Relaxed structures from a DFT study of interstitial F in amorphous In-Zn oxide (In:Zn = 5:1)

They can include metastable forms and reference structures, such as a clean host or a free molecule. Learned potentials proposed many of the starting structures, and made any amorphous part.

A periodic cell (FIn60O102Zn12, charge -1), relaxed in r2SCAN:
175
Lattice="13.3101 0 0 0 13.3101 0 0 0 13.3101" pbc="T T T"
O 12.546 5.473 0.046
O 4.359 7.15 0.014
O 12.085 12.622 0.103
In 2.552 8.654 0.22
In 12.8 10.496 0.365
O 6.666 0.334 0.493
In 5.621 2.227 0.527
In 9.85 2.488 0.53
O 2.949 12.573 0.523
O 3.52 2.178 0.831
In 7.948 5.135 0.768
Zn 11.167 6.735 0.833
In 5.784 8.436 0.949
O 8.043 8.783 0.884
O 9.668 11.986 0.929
O 0.253 1.782 0.968
In 13.304 3.837 1.107
In 3.444 5.453 1.095
O 7.684 3.125 1.317
O 1.2 9.986 1.402
In 2.052 0.902 1.506
O 2.045 6.99 1.464
O 3.961 9.316 1.746
In 9.619 10.096 1.735
O 11.226 3.452 1.919
O 9.494 6.046 1.857
O 6.665 6.322 1.927
In 8.053 13.021 1.868
O 9.866 1.044 2.136
In 3.031 11.221 2.083
In 11.402 12.837 2.051
O 11.879 10.811 2.358
O 5.434 1.969 2.714
O 1.032 4.608 2.735
O 12.021 6.709 2.653
O 7.857 11.137 2.691
O 1.283 12.487 2.711
In 8.171 7.629 2.778
O 4.199 4.964 2.965
In 0.819 6.707 3.107
O 6.142 8.665 3.109
O 9.843 8.738 3.226
In 10.735 4.998 3.299
In 7.467 2.729 3.365
O 4.624 11.886 3.368
O 2.065 1.91 3.485
In 0.374 10.472 3.462
In 3.878 3.045 3.626
O 7.534 0.677 3.736
O 12.151 0.412 3.791
In 10.868 2.09 3.789
In 6.034 5.685 3.819
In 3.954 8.512 3.818
O 2.436 10.15 3.914
In 6.378 10.604 4.011
In 5.387 0.328 4.103
O 9.258 3.5 4.152
O 0.024 8.542 4.31
In 11.348 7.942 4.411
In 0.855 0.206 4.471
In 0.806 3.58 4.522
O 2.458 7.166 4.49
O 12.05 3.681 4.559
O 6.27 3.822 4.654
O 7.755 6.739 4.653
O 9.709 11.749 5.037
O 10.725 6.015 5.129
O 4.993 6.94 5.102
F 0.36 5.801 5.157
O 13.178 11.595 5.275
O 4.613 1.787 5.422
O 2.748 3.829 5.425
O 4.79 9.783 5.382
O 10.111 1.12 5.524
In 3.311 11.229 5.513
O 6.355 12.315 5.459
O 2.573 13.111 5.546
In 8.302 13.257 5.646
Zn 6.476 7.982 5.787
In 11.403 12.676 5.774
O 0.586 1.889 5.918
O 7.314 9.723 5.85
In 3.585 5.66 6.026
O 10.106 8.458 6.05
In 1.406 8.05 6.082
Zn 9.302 2.954 6.176
Zn 11.907 4.89 6.321
In 2.688 1.749 6.353
In 9.031 6.499 6.351
In 9.248 10.321 6.46
In 5.987 2.913 6.619
O 7.737 1.764 6.68
O 1.93 10.052 6.724
Zn 13.237 10.422 6.979
O 8.23 4.6 7.131
O 10.925 3.349 7.229
O 5.075 4.666 7.228
O 12.939 8.239 7.162
In 6.194 10.978 7.178
Zn 12.415 1.968 7.419
O 2.737 6.934 7.372
O 7.267 7.267 7.47
O 11.305 10.718 7.474
O 8.149 11.962 7.489
O 11.941 0.105 7.635
O 4.296 11.781 7.563
O 13.223 5.034 7.737
O 10.512 6.443 7.985
In 10.968 8.557 8.03
O 3.107 1.333 8.253
In 6.544 5.521 8.486
O 9.074 9.448 8.512
Zn 7.754 1.336 8.632
O 5.815 1.707 8.617
In 2.531 10.831 8.594
In 9.759 4.548 8.666
In 13.257 6.781 8.781
In 4.566 0.016 9.013
O 0.41 10.898 8.967
O 0.151 2.148 9.101
In 11.935 12.038 9.201
Zn 13.004 3.94 9.328
In 3.447 7.479 9.319
In 7.34 8.383 9.264
O 6.576 10.342 9.259
O 1.439 8.059 9.412
O 3.9 9.52 9.368
O 8.647 2.824 9.627
In 8.537 11.337 9.565
O 5.599 7.143 9.749
O 8.514 0.134 9.913
In 1.843 1.328 9.88
O 8.324 5.625 9.863
O 11.99 8.378 9.925
O 2.76 12.469 9.938
O 11.11 3.761 10.051
Zn 5.038 2.679 10.177
O 5.793 4.436 10.155
O 10.58 10.952 10.523
In 10.217 1.838 10.63
O 13.133 5.502 10.554
In 0.515 9.36 10.646
O 5.52 12.541 10.723
O 11.539 0.212 10.758
O 3.286 2.501 10.791
O 3.063 6.175 10.933
In 4.951 10.465 10.935
In 7.6 3.902 11.147
O 8.503 8.571 11.066
In 10.585 8.841 11.382
Zn 8.596 6.673 11.511
In 5.036 5.901 11.649
In 7.201 0.173 11.741
O 1.337 0.635 11.768
O 6.396 2.199 11.754
In 11.31 4.853 11.801
O 0.267 11.021 11.815
O 8.234 11.522 11.776
In 1.171 6.092 12.03
O 3.092 10.146 12.026
In 2.17 12.022 11.984
O 10.427 6.807 12.226
In 10.233 12.309 12.189
O 7.083 5.798 12.325
O 9.279 0.982 12.401
In 12.797 1.022 12.427
O 11.528 2.655 12.425
O 0.839 8.118 12.357
O 5.928 9.487 12.443
Zn 3.085 3.159 12.518
Zn 7.79 9.798 12.503
O 9.256 4.135 12.559
O 4.75 4.287 13.127
O 1.823 4.483 13.216
O 10.98 9.514 13.306

A periodic cell (FIn60O102Zn12, charge -1), relaxed in HSE06:
175
Lattice="13.3101 0 0 0 13.3101 0 0 0 13.3101" pbc="T T T"
O 4.384 7.169 0.022
O 12.525 5.437 0.051
O 12.062 12.638 0.111
In 2.531 8.673 0.255
In 12.773 10.521 0.38
O 6.68 0.333 0.489
In 5.633 2.213 0.529
In 9.858 2.477 0.531
O 2.899 12.57 0.516
O 3.552 2.133 0.767
In 7.953 5.116 0.774
Zn 11.163 6.685 0.843
O 0.317 1.828 0.899
In 5.762 8.496 0.948
O 8.014 8.79 0.885
O 9.655 11.98 0.937
In 0.015 3.855 1.112
In 3.477 5.495 1.107
O 7.681 3.117 1.325
O 1.167 9.997 1.409
In 2.072 0.92 1.502
O 2.122 7.039 1.567
In 9.576 10.092 1.722
O 3.946 9.356 1.751
O 11.235 3.43 1.924
O 9.499 6.019 1.862
In 8.044 13.016 1.87
O 6.69 6.279 1.956
O 9.861 1.038 2.133
In 3.016 11.25 2.092
In 11.372 12.826 2.057
O 11.877 10.823 2.365
O 5.426 1.968 2.72
O 1.015 4.619 2.747
O 12.031 6.689 2.665
O 7.843 11.143 2.701
O 1.29 12.516 2.708
In 8.156 7.611 2.766
O 4.209 4.951 2.964
In 0.823 6.711 3.132
O 6.124 8.662 3.09
O 9.835 8.714 3.179
In 10.749 4.977 3.301
O 4.638 11.905 3.338
In 7.473 2.724 3.362
O 2.088 1.933 3.468
In 0.362 10.468 3.466
In 3.896 3.053 3.649
O 7.531 0.679 3.732
O 12.15 0.41 3.776
In 10.872 2.082 3.786
In 6.034 5.678 3.831
In 3.925 8.52 3.804
O 2.416 10.177 3.91
In 6.354 10.603 4.002
In 5.389 0.329 4.097
O 9.267 3.481 4.143
O 13.304 8.548 4.322
In 11.327 7.935 4.385
In 0.856 0.205 4.461
In 0.823 3.576 4.517
O 2.443 7.201 4.523
O 12.064 3.664 4.556
O 6.287 3.816 4.649
O 7.75 6.755 4.656
O 10.715 6.014 5.117
O 4.981 6.929 5.092
O 9.706 11.746 5.066
F 0.37 5.783 5.162
O 4.767 9.791 5.334
O 13.175 11.607 5.269
O 4.618 1.786 5.423
O 2.76 3.836 5.438
O 6.358 12.32 5.446
O 10.111 1.107 5.513
In 3.293 11.222 5.519
O 2.583 13.107 5.519
In 8.3 13.258 5.641
Zn 6.472 7.976 5.782
In 11.401 12.671 5.769
O 0.613 1.879 5.893
O 7.287 9.733 5.857
O 10.108 8.466 6.035
In 3.6 5.661 6.053
In 1.406 8.053 6.112
Zn 9.308 2.949 6.175
In 2.697 1.729 6.346
Zn 11.903 4.884 6.313
In 9.031 6.502 6.348
In 9.23 10.312 6.462
In 5.992 2.908 6.612
O 7.733 1.763 6.682
O 1.931 10.057 6.741
Zn 13.236 10.431 6.99
O 8.252 4.61 7.136
O 10.93 3.345 7.234
O 5.11 4.664 7.227
O 12.955 8.246 7.193
In 6.208 11.008 7.175
Zn 12.426 1.944 7.418
O 2.766 6.948 7.381
O 7.272 7.264 7.473
O 11.308 10.705 7.483
O 8.149 11.964 7.482
O 11.951 0.078 7.626
O 4.306 11.77 7.565
O 13.2 5.069 7.745
O 10.491 6.462 7.984
In 10.965 8.564 8.019
O 3.09 1.292 8.242
In 6.562 5.523 8.498
O 9.071 9.456 8.502
Zn 7.737 1.347 8.646
O 5.792 1.7 8.619
In 2.531 10.835 8.604
In 9.767 4.549 8.662
In 13.232 6.79 8.802
In 4.562 0.004 9.016
O 0.414 10.892 8.992
O 0.177 2.171 9.073
In 7.333 8.4 9.244
O 6.573 10.346 9.245
In 11.929 12.026 9.202
Zn 12.992 3.95 9.313
In 3.46 7.482 9.323
O 3.872 9.52 9.402
O 1.436 8.009 9.463
O 8.668 2.809 9.642
In 8.524 11.341 9.564
O 5.619 7.149 9.742
O 8.462 0.115 9.919
In 1.848 1.35 9.872
O 8.334 5.592 9.865
O 11.98 8.387 9.929
O 2.78 12.448 9.944
O 11.106 3.779 10.058
Zn 5.03 2.696 10.181
O 5.815 4.441 10.163
O 10.564 10.963 10.513
O 13.144 5.497 10.563
O 11.518 0.208 10.747
In 10.225 1.849 10.658
In 0.518 9.335 10.664
O 5.512 12.535 10.723
O 3.264 2.535 10.781
O 3.119 6.161 10.912
In 4.922 10.482 10.95
O 8.506 8.556 11.043
In 7.611 3.887 11.149
In 10.577 8.846 11.379
Zn 8.608 6.658 11.496
In 7.193 0.165 11.739
O 1.283 0.588 11.694
In 5.068 5.904 11.663
O 6.399 2.198 11.761
In 11.313 4.851 11.804
O 0.266 10.978 11.837
O 8.236 11.518 11.776
In 1.236 6.082 11.961
In 2.149 12.013 11.977
O 3.086 10.156 12.055
O 10.437 6.807 12.219
In 10.217 12.309 12.187
O 7.106 5.779 12.332
O 9.278 0.974 12.401
In 12.791 1.015 12.425
O 11.512 2.627 12.409
O 0.89 8.075 12.36
O 5.914 9.521 12.443
Zn 3.105 3.2 12.523
Zn 7.78 9.78 12.471
O 9.259 4.116 12.568
O 4.755 4.311 13.138
O 1.854 4.548 13.232
O 10.957 9.562 13.279

A periodic cell (In60O102Zn12), relaxed in r2SCAN:
174
Lattice="13.3101 0 0 0 13.3101 0 0 0 13.3101" pbc="T T T"
O 1.907 4.699 0.021
O 12.546 5.514 0.02
O 4.365 7.214 -0.001
O 11.017 9.355 0.068
O 12.078 12.646 0.13
In 2.61 8.717 0.237
In 12.765 10.501 0.381
O 6.66 0.342 0.477
In 5.635 2.243 0.523
In 9.85 2.498 0.53
O 2.903 12.603 0.494
O 3.531 2.223 0.836
In 7.973 5.13 0.753
Zn 11.17 6.848 0.764
O 8.023 8.777 0.826
O 0.308 1.9 0.923
In 5.794 8.561 0.887
O 9.659 11.963 0.922
In 0.006 3.938 1.116
In 3.581 5.551 1.158
O 7.718 3.112 1.309
O 1.174 9.975 1.397
In 2.053 0.937 1.477
O 4.032 9.52 1.628
In 9.562 10.073 1.715
O 9.516 6.094 1.818
O 11.246 3.463 1.936
In 8.04 13.017 1.852
O 6.669 6.205 1.962
O 2.51 7.279 1.995
O 9.862 1.05 2.134
In 2.987 11.272 2.08
In 11.364 12.822 2.082
O 11.85 10.799 2.37
O 12.032 6.776 2.614
O 7.767 11.124 2.644
O 5.452 1.949 2.708
O 1.268 12.484 2.706
O 0.945 4.723 2.817
In 8.102 7.603 2.757
O 4.198 4.919 3.015
O 6.103 8.613 3.022
In 0.802 6.819 3.094
O 9.745 8.754 3.241
In 10.74 5.048 3.257
In 7.498 2.73 3.354
O 2.065 1.894 3.464
In 0.348 10.446 3.457
O 4.514 11.907 3.461
In 3.789 8.359 3.644
O 7.557 0.678 3.725
In 3.905 3.006 3.651
O 12.154 0.442 3.78
In 10.887 2.128 3.789
In 6.037 5.64 3.868
O 2.395 10.048 3.882
In 6.31 10.539 3.982
In 5.422 0.323 4.098
O 9.285 3.534 4.142
O 13.301 8.532 4.334
In 11.298 8.008 4.373
In 0.837 0.139 4.49
In 0.829 3.438 4.45
O 12.105 3.77 4.573
O 6.285 3.766 4.672
O 7.699 6.773 4.674
O 2.186 6.912 4.733
O 4.862 6.924 4.998
O 9.704 11.759 5.014
O 10.743 6.06 5.102
O 4.733 9.652 5.251
O 13.131 11.576 5.256
O 4.582 1.748 5.425
O 2.697 3.778 5.444
In 3.355 11.198 5.422
O 6.368 12.29 5.425
O 10.12 1.148 5.52
O 2.506 13.042 5.63
In 8.307 13.274 5.633
Zn 6.315 8.006 5.773
In 11.381 12.685 5.794
O 0.557 1.828 5.893
O 7.256 9.725 5.853
In 3.519 5.634 6.042
O 10.102 8.484 6.053
Zn 9.274 2.986 6.173
In 1.485 8.139 6.229
Zn 11.831 4.873 6.317
In 9.012 6.557 6.338
In 2.655 1.7 6.375
In 9.205 10.328 6.425
In 5.944 2.884 6.635
O 7.728 1.775 6.673
O 1.941 10.133 6.711
Zn 13.227 10.466 6.984
O 8.271 4.648 7.106
O 10.92 3.352 7.229
O 5.08 4.682 7.188
O 12.959 8.303 7.19
In 6.224 11.029 7.193
Zn 12.397 1.951 7.397
O 2.861 7.003 7.411
O 7.217 7.3 7.436
O 11.297 10.749 7.486
O 4.327 11.827 7.531
O 8.168 11.993 7.474
O 13.271 5.124 7.577
O 11.944 0.097 7.651
O 10.571 6.477 7.985
In 10.966 8.623 8.037
O 3.156 1.435 8.282
In 6.535 5.546 8.462
O 9.06 9.481 8.486
Zn 7.769 1.365 8.626
O 5.831 1.758 8.634
In 2.544 10.941 8.555
In 9.759 4.584 8.664
In 13.154 6.805 8.771
In 4.587 0.061 8.994
O 0.206 2.202 9.008
O 0.437 10.895 8.984
Zn 13.009 3.98 9.194
In 7.336 8.41 9.243
In 11.961 12.037 9.232
In 3.487 7.516 9.335
O 3.864 9.569 9.326
O 6.581 10.376 9.253
O 1.426 7.919 9.519
O 8.664 2.852 9.617
In 8.553 11.362 9.558
O 8.316 5.655 9.829
O 5.628 7.179 9.764
O 8.528 0.159 9.902
In 1.86 1.41 9.893
O 12.018 8.418 9.93
O 2.769 12.543 9.92
O 11.143 3.78 10.011
O 5.807 4.46 10.137
Zn 4.999 2.726 10.19
O 13.155 5.473 10.496
In 10.229 1.864 10.618
O 10.589 10.961 10.551
In 0.608 9.344 10.681
O 5.523 12.58 10.7
O 11.548 0.232 10.762
O 3.243 2.629 10.839
O 3.152 6.133 10.887
In 4.93 10.516 10.882
O 8.531 8.596 11.031
In 7.605 3.918 11.131
In 10.608 8.857 11.386
Zn 8.607 6.697 11.477
In 5.092 5.931 11.646
In 7.198 0.202 11.725
O 1.298 0.646 11.733
O 6.384 2.225 11.745
In 11.329 4.854 11.78
O 0.23 10.995 11.824
O 8.236 11.556 11.762
In 1.27 6.091 11.867
O 3.035 10.166 11.938
In 2.131 12.048 11.952
O 10.441 6.802 12.155
In 10.224 12.357 12.184
O 7.114 5.825 12.317
O 5.931 9.511 12.344
O 9.275 1.003 12.392
O 11.511 2.671 12.408
O 0.951 8.058 12.434
Zn 7.794 9.815 12.436
In 12.787 1.051 12.45
O 9.262 4.138 12.54
Zn 3.109 3.286 12.58
O 4.808 4.339 13.157
